Relaxed structures from a DFT study of an adatom of Ni on free-standing monolayer GaSe

They can include metastable forms and reference structures, such as a clean host or a free molecule. Learned potentials proposed many of the starting structures, and made any amorphous part.

A slab (Ga72NiSe72, charge +2, net moment 2 μB), relaxed in rev-vdW-DF2:
145
Lattice="22.7553 0 0 -11.3777 19.7067 0 0 0 21" pbc="T T F"
Se 0.019 2.199 7.543
Se 18.944 2.199 7.542
Se -9.434 18.584 7.548
Se 5.642 18.584 7.548
Se 9.481 18.588 7.534
Se 7.592 2.191 7.64
Se 11.371 2.191 7.64
Se -1.896 5.527 7.55
Se 5.699 5.479 7.649
Se 9.482 5.475 7.646
Se 13.264 5.479 7.649
Se -3.798 8.775 7.624
Se 0.005 8.775 7.623
Se 3.797 8.762 7.639
Se 7.587 8.757 7.646
Se 11.376 8.757 7.646
Se 15.165 8.763 7.639
Se -5.689 12.041 7.636
Se -1.896 12.047 7.629
Se 1.897 12.041 7.636
Se 5.687 12.035 7.639
Se 9.481 12.03 7.649
Se 13.276 12.035 7.639
Se -7.572 15.313 7.622
Se -3.788 15.324 7.629
Se -0.004 15.324 7.629
Se 3.779 15.313 7.622
Se -5.671 18.607 7.623
Se -1.896 18.612 7.636
Se 1.878 18.607 7.623
Se 3.809 2.193 7.657
Se 15.154 2.193 7.657
Se 1.908 5.486 7.657
Se 17.055 5.486 7.657
Se 7.579 15.31 7.653
Se 11.384 15.31 7.653
Ga -1.896 3.324 8.643
Ga -11.345 19.683 8.64
Ga 7.553 19.683 8.64
Ga 9.481 16.432 8.749
Ga 7.594 0 8.82
Ga 11.369 0 8.82
Ga 1.888 3.279 8.756
Ga 5.72 3.296 8.825
Ga 9.481 3.29 8.829
Ga 13.243 3.296 8.826
Ga 17.075 3.279 8.756
Ga -3.783 6.596 8.788
Ga -0.009 6.596 8.788
Ga 3.819 6.588 8.826
Ga 7.597 6.575 8.833
Ga 11.366 6.575 8.833
Ga 15.144 6.589 8.826
Ga 5.695 9.849 8.829
Ga 9.481 9.839 8.832
Ga 13.268 9.849 8.829
Ga -5.694 9.86 8.82
Ga -1.896 9.866 8.809
Ga 1.901 9.86 8.82
Ga -7.581 13.129 8.819
Ga -3.79 13.138 8.816
Ga -0.002 13.138 8.816
Ga 3.788 13.129 8.819
Ga 7.58 13.104 8.824
Ga 11.383 13.104 8.824
Ga -9.452 16.415 8.786
Ga -5.677 16.415 8.809
Ga -1.896 16.419 8.816
Ga 1.884 16.415 8.809
Ga 5.66 16.415 8.786
Ga -7.565 19.684 8.787
Ga 3.773 19.684 8.787
Ga -1.897 3.381 11.087
Ga -11.295 19.656 11.084
Ga 7.503 19.656 11.084
Ga 2.032 3.363 11.238
Ga 16.93 3.363 11.238
Ga -3.789 6.595 11.247
Ga -0.003 6.596 11.247
Ga 9.481 16.262 11.231
Ga -9.456 16.41 11.245
Ga 5.664 16.41 11.245
Ga -7.563 19.691 11.246
Ga 3.77 19.69 11.246
Ga 7.593 -0.001 11.279
Ga 11.37 -0.001 11.279
Ga 5.735 3.301 11.285
Ga 9.481 3.29 11.29
Ga 13.227 3.301 11.286
Ga 3.831 6.6 11.286
Ga 7.599 6.576 11.293
Ga 11.364 6.576 11.293
Ga 15.132 6.601 11.286
Ga 5.695 9.849 11.29
Ga 9.482 9.836 11.293
Ga 13.268 9.849 11.29
Ga -5.692 9.86 11.279
Ga -1.896 9.864 11.269
Ga 1.9 9.86 11.279
Ga -7.581 13.131 11.279
Ga -3.79 13.139 11.276
Ga -0.002 13.139 11.275
Ga 3.788 13.131 11.279
Ga 7.577 13.088 11.284
Ga 11.386 13.088 11.284
Ga -5.679 16.416 11.268
Ga -1.896 16.419 11.276
Ga 1.887 16.416 11.268
Se -0.083 2.141 12.312
Se 19.046 2.141 12.313
Se 9.482 18.706 12.314
Se 3.802 2.178 12.441
Se 15.161 2.178 12.441
Se -1.896 5.452 12.416
Se 1.892 5.488 12.442
Se 17.071 5.488 12.442
Se 7.572 15.324 12.439
Se 11.391 15.324 12.439
Se -9.5 18.622 12.413
Se 5.708 18.622 12.413
Se 7.592 2.183 12.477
Se 11.371 2.183 12.477
Se 5.695 5.477 12.474
Se 9.481 5.472 12.481
Se 13.268 5.477 12.474
Se -3.789 8.754 12.453
Se -0.003 8.754 12.453
Se 3.791 8.767 12.478
Se 7.584 8.758 12.481
Se 11.379 8.758 12.481
Se 15.172 8.767 12.478
Se -5.686 12.044 12.463
Se -1.896 12.042 12.46
Se 1.894 12.044 12.463
Se 5.681 12.04 12.477
Se 9.481 12.035 12.472
Se 13.282 12.04 12.477
Se -7.587 15.332 12.452
Se -3.793 15.328 12.46
Se 0.001 15.327 12.46
Se 3.795 15.332 12.452
Se -5.694 18.61 12.453
Se -1.896 18.608 12.463
Se 1.902 18.61 12.453
Ni 20.859 1.095 13.466

A slab (Ga128NiSe128, charge +2, net moment 2 μB), relaxed in r2SCAN+rVV10:
257
Lattice="30.0046 0 0 -15.0023 25.9848 0 0 0 21" pbc="T T F"
Se 0.018 2.175 7.591
Se 26.236 2.175 7.59
Se -1.875 5.462 7.592
Se -13.085 24.878 7.592
Se 9.335 24.878 7.592
Se 13.127 24.881 7.589
Se 3.769 2.169 7.671
Se 7.51 2.168 7.668
Se 11.254 2.166 7.674
Se 14.999 2.166 7.673
Se 18.743 2.167 7.667
Se 22.485 2.169 7.673
Se 1.888 5.428 7.671
Se 5.637 5.42 7.671
Se 9.381 5.415 7.675
Se 13.127 5.414 7.675
Se 16.872 5.415 7.675
Se 20.617 5.42 7.672
Se 24.366 5.428 7.672
Se -3.756 8.679 7.657
Se 0.006 8.678 7.658
Se 3.757 8.668 7.667
Se 7.505 8.664 7.675
Se 11.253 8.662 7.677
Se 15.001 8.662 7.677
Se 18.748 8.665 7.675
Se 22.497 8.669 7.667
Se -5.63 11.914 7.67
Se -1.875 11.917 7.666
Se 1.879 11.914 7.67
Se 5.628 11.911 7.673
Se 9.377 11.909 7.675
Se 13.127 11.908 7.677
Se 16.877 11.909 7.675
Se 20.626 11.911 7.673
Se -7.502 15.157 7.673
Se -3.752 15.158 7.674
Se 0.002 15.158 7.674
Se 3.752 15.157 7.673
Se 7.501 15.154 7.673
Se 11.251 15.152 7.675
Se 15.003 15.152 7.675
Se 18.753 15.154 7.673
Se -9.374 18.4 7.67
Se -5.626 18.404 7.674
Se -1.875 18.406 7.676
Se 1.875 18.404 7.674
Se 5.624 18.4 7.67
Se 9.374 18.396 7.667
Se 13.127 18.392 7.672
Se 16.881 18.396 7.667
Se -11.239 21.64 7.657
Se 7.489 21.64 7.657
Se 11.246 21.636 7.673
Se 15.009 21.635 7.672
Se -7.495 21.65 7.666
Se -3.749 21.655 7.674
Se -0.001 21.655 7.674
Se 3.744 21.65 7.666
Se -9.359 24.898 7.657
Se -5.62 24.903 7.67
Se -1.875 24.903 7.673
Se 1.87 24.903 7.67
Se 5.608 24.898 7.657
Ga -1.876 3.287 8.671
Ga -14.969 25.964 8.672
Ga 11.219 25.965 8.673
Ga 7.518 0.002 8.829
Ga 11.257 0.002 8.836
Ga 14.997 0.002 8.836
Ga 18.736 0.002 8.829
Ga 1.88 3.25 8.763
Ga 5.659 3.262 8.83
Ga 9.389 3.253 8.835
Ga 13.127 3.251 8.837
Ga 16.865 3.253 8.835
Ga 20.595 3.262 8.829
Ga 24.375 3.251 8.764
Ga -3.749 6.522 8.797
Ga -0.001 6.522 8.797
Ga 3.779 6.517 8.83
Ga 7.518 6.506 8.837
Ga 11.257 6.499 8.838
Ga 14.996 6.499 8.838
Ga 18.735 6.506 8.836
Ga 22.475 6.518 8.829
Ga 9.382 9.747 8.838
Ga 13.127 9.744 8.839
Ga 16.871 9.747 8.838
Ga -5.636 9.757 8.829
Ga -1.875 9.76 8.82
Ga 1.886 9.757 8.829
Ga 5.636 9.752 8.835
Ga 20.617 9.753 8.835
Ga -7.506 12.995 8.836
Ga -3.753 12.997 8.832
Ga 0.003 12.996 8.832
Ga 3.755 12.995 8.836
Ga 7.504 12.99 8.837
Ga 11.252 12.985 8.838
Ga 15.002 12.985 8.838
Ga 18.75 12.99 8.837
Ga -9.376 16.234 8.836
Ga -5.628 16.239 8.835
Ga -1.875 16.24 8.834
Ga 1.877 16.239 8.835
Ga 5.625 16.234 8.836
Ga 9.374 16.226 8.835
Ga 13.127 16.219 8.836
Ga 16.88 16.226 8.835
Ga -11.245 19.473 8.828
Ga -7.498 19.484 8.832
Ga -3.751 19.488 8.834
Ga 0 19.488 8.834
Ga 3.748 19.484 8.832
Ga 7.495 19.473 8.828
Ga 11.247 19.452 8.829
Ga 15.008 19.452 8.829
Ga -13.103 22.724 8.797
Ga -9.362 22.728 8.821
Ga -5.621 22.736 8.832
Ga -1.875 22.739 8.835
Ga 1.87 22.736 8.832
Ga 5.612 22.728 8.82
Ga 9.353 22.725 8.797
Ga 13.128 22.732 8.764
Ga -11.23 25.971 8.798
Ga 7.479 25.97 8.797
Ga -1.876 3.354 11.087
Ga -14.912 25.931 11.088
Ga 11.162 25.933 11.089
Ga 2.041 3.344 11.207
Ga 24.218 3.343 11.209
Ga -3.755 6.524 11.23
Ga 0.005 6.523 11.23
Ga 13.128 22.552 11.209
Ga -13.105 22.718 11.23
Ga 9.355 22.719 11.23
Ga -11.226 25.976 11.23
Ga 7.475 25.975 11.23
Ga 7.515 0.002 11.261
Ga 11.256 0.002 11.268
Ga 14.998 0.002 11.268
Ga 18.739 0.002 11.261
Ga 5.676 3.267 11.263
Ga 9.391 3.254 11.268
Ga 13.127 3.251 11.27
Ga 16.862 3.253 11.268
Ga 20.578 3.267 11.262
Ga 3.793 6.529 11.263
Ga 7.521 6.507 11.27
Ga 11.257 6.499 11.271
Ga 14.996 6.5 11.271
Ga 18.732 6.508 11.269
Ga 22.462 6.531 11.262
Ga 9.382 9.747 11.271
Ga 13.127 9.744 11.272
Ga 16.871 9.748 11.271
Ga -5.635 9.755 11.261
Ga -1.875 9.756 11.253
Ga 1.884 9.755 11.261
Ga 5.638 9.754 11.268
Ga 20.616 9.755 11.268
Ga -7.505 12.995 11.268
Ga -3.752 12.995 11.264
Ga 0.002 12.995 11.264
Ga 3.754 12.995 11.268
Ga 7.504 12.99 11.27
Ga 11.252 12.984 11.271
Ga 15.002 12.984 11.271
Ga 18.75 12.99 11.269
Ga -9.376 16.236 11.268
Ga -5.627 16.239 11.267
Ga -1.875 16.24 11.266
Ga 1.877 16.239 11.267
Ga 5.625 16.236 11.268
Ga 9.374 16.224 11.268
Ga 13.127 16.215 11.269
Ga 16.88 16.224 11.268
Ga 11.243 19.435 11.262
Ga 15.012 19.435 11.262
Ga -11.246 19.475 11.26
Ga -7.499 19.486 11.264
Ga -3.751 19.489 11.267
Ga 0.001 19.489 11.266
Ga 3.749 19.486 11.264
Ga 7.496 19.475 11.26
Ga -9.366 22.73 11.253
Ga -5.623 22.736 11.264
Ga -1.875 22.738 11.267
Ga 1.872 22.736 11.264
Ga 5.616 22.731 11.253
Se -0.058 2.132 12.283
Se 26.31 2.134 12.285
Se 13.127 24.964 12.286
Se 3.764 2.158 12.413
Se 7.51 2.163 12.434
Se 11.253 2.165 12.433
Se 15 2.165 12.433
Se 18.744 2.163 12.434
Se 22.491 2.159 12.41
Se -1.875 5.401 12.385
Se 1.876 5.428 12.413
Se 5.635 5.418 12.434
Se 9.381 5.414 12.434
Se 13.127 5.413 12.434
Se 16.873 5.414 12.433
Se 20.619 5.419 12.431
Se 24.377 5.429 12.411
Se -3.75 8.657 12.414
Se -0.001 8.656 12.414
Se 3.753 8.67 12.435
Se 7.504 8.665 12.433
Se 11.252 8.661 12.433
Se 15.002 8.662 12.433
Se 18.75 8.665 12.433
Se 22.5 8.671 12.434
Se -5.625 11.908 12.428
Se -1.875 11.905 12.424
Se 1.875 11.908 12.428
Se 5.627 11.911 12.433
Se 9.376 11.909 12.434
Se 13.127 11.908 12.433
Se 16.878 11.909 12.434
Se 20.627 11.911 12.433
Se -7.502 15.157 12.431
Se -3.751 15.156 12.426
Se 0.001 15.156 12.426
Se 3.751 15.157 12.431
Se 7.5 15.156 12.433
Se 11.25 15.153 12.433
Se 15.004 15.153 12.433
Se 18.754 15.156 12.433
Se -9.378 18.407 12.428
Se -5.628 18.406 12.427
Se -1.875 18.406 12.424
Se 1.877 18.406 12.427
Se 5.627 18.407 12.428
Se 9.37 18.399 12.433
Se 13.127 18.395 12.43
Se 16.884 18.398 12.434
Se 11.24 21.645 12.41
Se 15.015 21.645 12.41
Se -11.255 21.657 12.414
Se -7.505 21.656 12.424
Se -3.752 21.655 12.427
Se 0.002 21.655 12.427
Se 3.755 21.656 12.424
Se 7.505 21.657 12.414
Se -13.138 24.908 12.385
Se -9.381 24.904 12.414
Se -5.627 24.902 12.428
Se -1.875 24.902 12.432
Se 1.877 24.902 12.428
Se 5.631 24.904 12.414
Se 9.388 24.908 12.385
Ni 28.131 1.084 13.411

A slab (Ga72NiSe72, charge +1, net moment 1 μB), relaxed in rev-vdW-DF2:
145
Lattice="22.7553 0 0 -11.3777 19.7067 0 0 0 21" pbc="T T F"
Se -0.007 2.265 7.689
Se -9.42 18.568 7.69
Se 9.429 18.581 7.711
Se 3.794 2.19 7.789
Se 7.584 2.189 7.785
Se 11.372 2.188 7.783
Se 15.16 2.191 7.778
Se 18.946 2.199 7.765
Se -1.904 5.492 7.773
Se 1.899 5.483 7.79
Se 5.688 5.473 7.784
Se 9.476 5.471 7.782
Se 13.266 5.473 7.775
Se 17.057 5.479 7.77
Se -3.793 8.766 7.768
Se 0.003 8.766 7.776
Se 3.794 8.761 7.784
Se 7.581 8.754 7.783
Se 11.372 8.752 7.775
Se 15.168 8.757 7.769
Se -5.683 12.039 7.767
Se -1.891 12.046 7.778
Se 1.902 12.047 7.784
Se 5.69 12.043 7.785
Se 9.478 12.033 7.778
Se 13.274 12.032 7.769
Se -7.573 15.312 7.771
Se -3.784 15.326 7.776
Se 0.007 15.33 7.784
Se 3.798 15.33 7.784
Se 7.588 15.323 7.793
Se 11.377 15.308 7.765
Se -5.679 18.61 7.789
Se -1.893 18.612 7.783
Se 1.897 18.613 7.785
Se 5.687 18.617 7.793
Ga 0.01 0.007 8.614
Ga 18.953 0.019 8.946
Ga 1.896 3.294 8.941
Ga 20.833 3.304 8.928
Ga 15.175 13.114 8.95
Ga 9.493 16.405 8.946
Ga 13.279 16.389 8.927
Ga -7.577 19.702 8.941
Ga 7.6 0.003 8.967
Ga 11.379 0.002 8.967
Ga 15.158 0.009 8.966
Ga 5.702 3.292 8.966
Ga 9.482 3.287 8.966
Ga 13.263 3.289 8.961
Ga 17.043 3.299 8.954
Ga -0.005 6.586 8.956
Ga 3.803 6.58 8.967
Ga 7.587 6.568 8.966
Ga 11.373 6.566 8.96
Ga 15.158 6.572 8.953
Ga 18.944 6.585 8.951
Ga 9.48 9.841 8.961
Ga 13.27 9.841 8.953
Ga -1.898 9.858 8.956
Ga 1.899 9.859 8.964
Ga 5.691 9.853 8.967
Ga 17.063 9.851 8.951
Ga -3.789 13.134 8.956
Ga 0.004 13.14 8.963
Ga 3.796 13.14 8.967
Ga 7.587 13.123 8.966
Ga 11.378 13.109 8.953
Ga -5.677 16.409 8.956
Ga -1.89 16.422 8.963
Ga 1.9 16.424 8.967
Ga 5.686 16.421 8.967
Ga 0.063 0.039 11.052
Ga 3.82 0.021 11.409
Ga 7.599 0.003 11.424
Ga 11.379 0.002 11.426
Ga 15.162 0.011 11.424
Ga 18.945 0.06 11.413
Ga 1.929 3.298 11.409
Ga 5.71 3.296 11.426
Ga 9.483 3.287 11.425
Ga 13.261 3.29 11.42
Ga 17.029 3.308 11.414
Ga 20.779 3.334 11.392
Ga -0.008 6.586 11.411
Ga 3.802 6.579 11.424
Ga 7.588 6.568 11.425
Ga 11.373 6.566 11.419
Ga 15.155 6.574 11.412
Ga 18.939 6.594 11.408
Ga 9.48 9.839 11.42
Ga 13.271 9.837 11.412
Ga -1.898 9.858 11.415
Ga 1.898 9.86 11.422
Ga 5.692 9.854 11.426
Ga 17.063 9.851 11.409
Ga -3.789 13.134 11.415
Ga 0.005 13.14 11.421
Ga 3.798 13.143 11.426
Ga 7.591 13.126 11.424
Ga 11.38 13.091 11.413
Ga 15.181 13.105 11.407
Ga 13.276 16.326 11.391
Ga -5.679 16.408 11.411
Ga -1.89 16.421 11.422
Ga 1.903 16.424 11.426
Ga 5.695 16.426 11.421
Ga 9.524 16.375 11.412
Se 3.787 2.186 12.603
Se 7.584 2.187 12.611
Se 11.374 2.19 12.607
Se 15.16 2.197 12.605
Se 18.939 2.219 12.609
Se -0.058 2.266 12.604
Se -1.916 5.498 12.584
Se 1.888 5.472 12.591
Se 5.686 5.474 12.611
Se 9.479 5.473 12.606
Se 13.269 5.476 12.601
Se 17.056 5.487 12.595
Se -3.797 8.768 12.597
Se -0.001 8.762 12.601
Se 3.791 8.762 12.608
Se 7.583 8.755 12.607
Se 11.377 8.753 12.601
Se 15.169 8.757 12.595
Se -5.683 12.034 12.597
Se -1.894 12.044 12.598
Se 1.901 12.047 12.604
Se 5.693 12.046 12.609
Se 9.483 12.03 12.605
Se 13.28 12.027 12.595
Se -7.575 15.299 12.585
Se -3.79 15.325 12.6
Se 0.006 15.329 12.604
Se 3.806 15.335 12.608
Se 7.606 15.336 12.594
Se 11.392 15.29 12.607
Se -9.446 18.523 12.602
Se -5.695 18.606 12.591
Se -1.895 18.609 12.608
Se 1.901 18.614 12.609
Se 5.707 18.626 12.593
Se 9.475 18.607 12.6
Ni 0.039 0.022 13.311

A slab (Ga128NiSe128, charge +1, net moment 1 μB), relaxed in r2SCAN+rVV10:
257
Lattice="30.0046 0 0 -15.0023 25.9848 0 0 0 21" pbc="T T F"
Se -0.006 2.226 7.661
Se 3.757 2.169 7.721
Se 7.505 2.166 7.732
Se 11.253 2.165 7.734
Se 15 2.164 7.733
Se 18.747 2.165 7.733
Se 22.494 2.169 7.732
Se 26.238 2.175 7.715
Se -1.884 5.431 7.725
Se 1.879 5.426 7.731
Se 5.629 5.416 7.732
Se 9.377 5.414 7.732
Se 13.125 5.412 7.732
Se 16.873 5.413 7.73
Se 20.621 5.415 7.727
Se 24.369 5.42 7.726
Se -3.754 8.671 7.723
Se 0 8.669 7.727
Se 3.753 8.667 7.731
Se 7.501 8.662 7.734
Se 11.25 8.66 7.732
Se 14.999 8.659 7.728
Se 18.748 8.661 7.726
Se 22.5 8.665 7.727
Se -5.626 11.913 7.726
Se -1.875 11.913 7.73
Se 1.877 11.913 7.733
Se 5.627 11.912 7.735
Se 9.375 11.908 7.733
Se 13.124 11.906 7.73
Se 16.875 11.906 7.726
Se 20.627 11.909 7.724
Se -7.499 15.156 7.726
Se -3.748 15.159 7.73
Se 0.003 15.161 7.733
Se 3.753 15.16 7.737
Se 7.502 15.158 7.737
Se 11.249 15.153 7.733
Se 15 15.15 7.727
Se 18.753 15.152 7.723
Se -9.371 18.398 7.723
Se -5.621 18.405 7.729
Se -1.871 18.407 7.733
Se 1.879 18.408 7.737
Se 5.629 18.408 7.739
Se 9.376 18.404 7.737
Se 13.125 18.396 7.731
Se 16.879 18.394 7.726
Se -11.241 21.638 7.724
Se 11.251 21.647 7.739
Se 15.002 21.635 7.715
Se -7.495 21.65 7.728
Se -3.746 21.654 7.733
Se 0.004 21.655 7.737
Se 3.754 21.656 7.739
Se 7.503 21.655 7.737
Se -13.079 24.866 7.661
Se -9.364 24.899 7.73
Se -5.62 24.901 7.731
Se -1.873 24.902 7.735
Se 1.876 24.902 7.737
Se 5.624 24.903 7.737
Se 9.37 24.905 7.74
Se 13.085 24.877 7.678
Ga 0.009 0.006 8.626
Ga 3.766 0.001 8.86
Ga 7.519 0.003 8.892
Ga 11.258 0.001 8.895
Ga 15.003 0.002 8.897
Ga 18.748 0.003 8.897
Ga 22.488 0.008 8.897
Ga 26.241 0.016 8.871
Ga 13.128 3.25 8.895
Ga 1.883 3.261 8.86
Ga 5.641 3.257 8.888
Ga 9.385 3.253 8.894
Ga 16.872 3.251 8.894
Ga 20.614 3.256 8.892
Ga 24.356 3.262 8.886
Ga 28.106 3.267 8.859
Ga -0.003 6.512 8.884
Ga 3.762 6.51 8.892
Ga 7.509 6.501 8.894
Ga 11.255 6.498 8.894
Ga 14.999 6.497 8.892
Ga 18.744 6.499 8.89
Ga 22.488 6.505 8.887
Ga 26.236 6.515 8.885
Ga 5.63 9.75 8.895
Ga 9.379 9.745 8.895
Ga 13.126 9.741 8.892
Ga 16.873 9.742 8.888
Ga 20.621 9.746 8.886
Ga -5.633 9.752 8.889
Ga -1.879 9.752 8.888
Ga 1.877 9.752 8.892
Ga -3.752 12.995 8.89
Ga 0.001 12.997 8.893
Ga 3.753 12.996 8.896
Ga 7.503 12.992 8.897
Ga 11.251 12.986 8.894
Ga 15.001 12.983 8.89
Ga 18.751 12.985 8.886
Ga 22.501 12.991 8.887
Ga -5.624 16.238 8.89
Ga -1.873 16.242 8.893
Ga 1.877 16.243 8.897
Ga 5.627 16.241 8.899
Ga 9.376 16.235 8.897
Ga 13.126 16.224 8.892
Ga 16.878 16.223 8.887
Ga 20.63 16.23 8.885
Ga -7.496 19.481 8.888
Ga -3.746 19.487 8.893
Ga 0.003 19.489 8.897
Ga 3.752 19.489 8.9
Ga 7.501 19.487 8.9
Ga 11.251 19.471 8.897
Ga 15.004 19.461 8.886
Ga 18.76 19.464 8.885
Ga -9.365 22.726 8.884
Ga -5.618 22.735 8.892
Ga -1.871 22.737 8.896
Ga 1.876 22.738 8.899
Ga 5.624 22.738 8.9
Ga 9.371 22.733 8.895
Ga 13.134 22.717 8.87
Ga 16.882 22.706 8.858
Ga 0.053 0.033 11.023
Ga 3.801 0.034 11.298
Ga 7.52 0.002 11.323
Ga 11.258 0.001 11.327
Ga 15.003 0.002 11.329
Ga 18.749 0.004 11.33
Ga 22.488 0.01 11.328
Ga 26.209 0.063 11.307
Ga 1.931 3.276 11.298
Ga 5.654 3.264 11.322
Ga 9.387 3.253 11.326
Ga 13.129 3.25 11.327
Ga 16.871 3.252 11.326
Ga 20.61 3.257 11.324
Ga 24.339 3.274 11.32
Ga 28.045 3.299 11.296
Ga -0.005 6.511 11.314
Ga 3.763 6.511 11.323
Ga 7.511 6.503 11.326
Ga 11.255 6.498 11.326
Ga 14.999 6.497 11.324
Ga 18.743 6.5 11.322
Ga 22.485 6.508 11.319
Ga 26.23 6.524 11.317
Ga 5.63 9.749 11.327
Ga 9.379 9.745 11.327
Ga 13.127 9.741 11.324
Ga 16.874 9.742 11.32
Ga 20.621 9.747 11.318
Ga -5.634 9.753 11.321
Ga -1.879 9.752 11.321
Ga 1.876 9.751 11.324
Ga -3.753 12.995 11.321
Ga 0 12.996 11.325
Ga 3.752 12.995 11.328
Ga 7.503 12.992 11.329
Ga 11.251 12.985 11.326
Ga 15.001 12.982 11.322
Ga 18.751 12.985 11.318
Ga 22.501 12.991 11.319
Ga -5.625 16.238 11.321
Ga -1.874 16.241 11.325
Ga 1.877 16.242 11.329
Ga 5.628 16.241 11.331
Ga 9.377 16.235 11.33
Ga 13.126 16.22 11.324
Ga 16.879 16.218 11.319
Ga 20.63 16.228 11.317
Ga 15.005 19.439 11.32
Ga -7.496 19.481 11.32
Ga -3.747 19.487 11.325
Ga 0.002 19.489 11.329
Ga 3.752 19.489 11.331
Ga 7.503 19.489 11.332
Ga 11.253 19.471 11.328
Ga 18.765 19.455 11.316
Ga 16.879 22.636 11.294
Ga -9.367 22.725 11.314
Ga -5.619 22.734 11.324
Ga -1.872 22.737 11.328
Ga 1.877 22.738 11.331
Ga 5.627 22.738 11.332
Ga 9.377 22.737 11.324
Ga 13.16 22.664 11.307
Se -0.033 2.205 12.427
Se -13.11 24.853 12.425
Se 13.133 24.904 12.422
Se 3.756 2.168 12.485
Se 7.505 2.165 12.487
Se 11.252 2.165 12.489
Se 15 2.167 12.49
Se 18.747 2.169 12.489
Se 22.491 2.174 12.489
Se 26.231 2.191 12.496
Se -1.891 5.432 12.474
Se 1.873 5.413 12.474
Se 5.628 5.417 12.488
Se 9.378 5.414 12.489
Se 13.126 5.414 12.488
Se 16.874 5.415 12.486
Se 20.621 5.419 12.485
Se 24.367 5.428 12.482
Se -3.757 8.673 12.485
Se -0.002 8.662 12.483
Se 3.749 8.664 12.489
Se 7.501 8.662 12.489
Se 11.252 8.661 12.488
Se 15.001 8.661 12.485
Se 18.75 8.663 12.482
Se 22.498 8.668 12.482
Se -5.629 11.912 12.482
Se -1.877 11.911 12.483
Se 1.875 11.911 12.487
Se 5.626 11.91 12.49
Se 9.376 11.907 12.49
Se 13.127 11.906 12.486
Se 16.877 11.906 12.482
Se 20.627 11.909 12.481
Se 15.004 15.149 12.485
Se 18.755 15.15 12.481
Se -7.5 15.154 12.482
Se -3.751 15.158 12.484
Se 0.001 15.159 12.488
Se 3.752 15.159 12.491
Se 7.503 15.158 12.491
Se 11.252 15.151 12.489
Se -9.37 18.394 12.484
Se -5.625 18.405 12.483
Se -1.874 18.406 12.488
Se 1.878 18.407 12.491
Se 5.631 18.409 12.492
Se 9.38 18.406 12.493
Se 13.128 18.391 12.489
Se 16.885 18.388 12.482
Se -11.243 21.631 12.475
Se 15.013 21.62 12.495
Se -7.502 21.652 12.482
Se -3.75 21.653 12.487
Se 0.002 21.655 12.491
Se 3.756 21.657 12.492
Se 7.512 21.66 12.492
Se 11.267 21.657 12.479
Se -9.378 24.9 12.474
Se -5.624 24.9 12.489
Se -1.875 24.902 12.49
Se 1.876 24.904 12.491
Se 5.628 24.905 12.493
Se 9.387 24.914 12.479
Ni 0.018 0.01 13.339
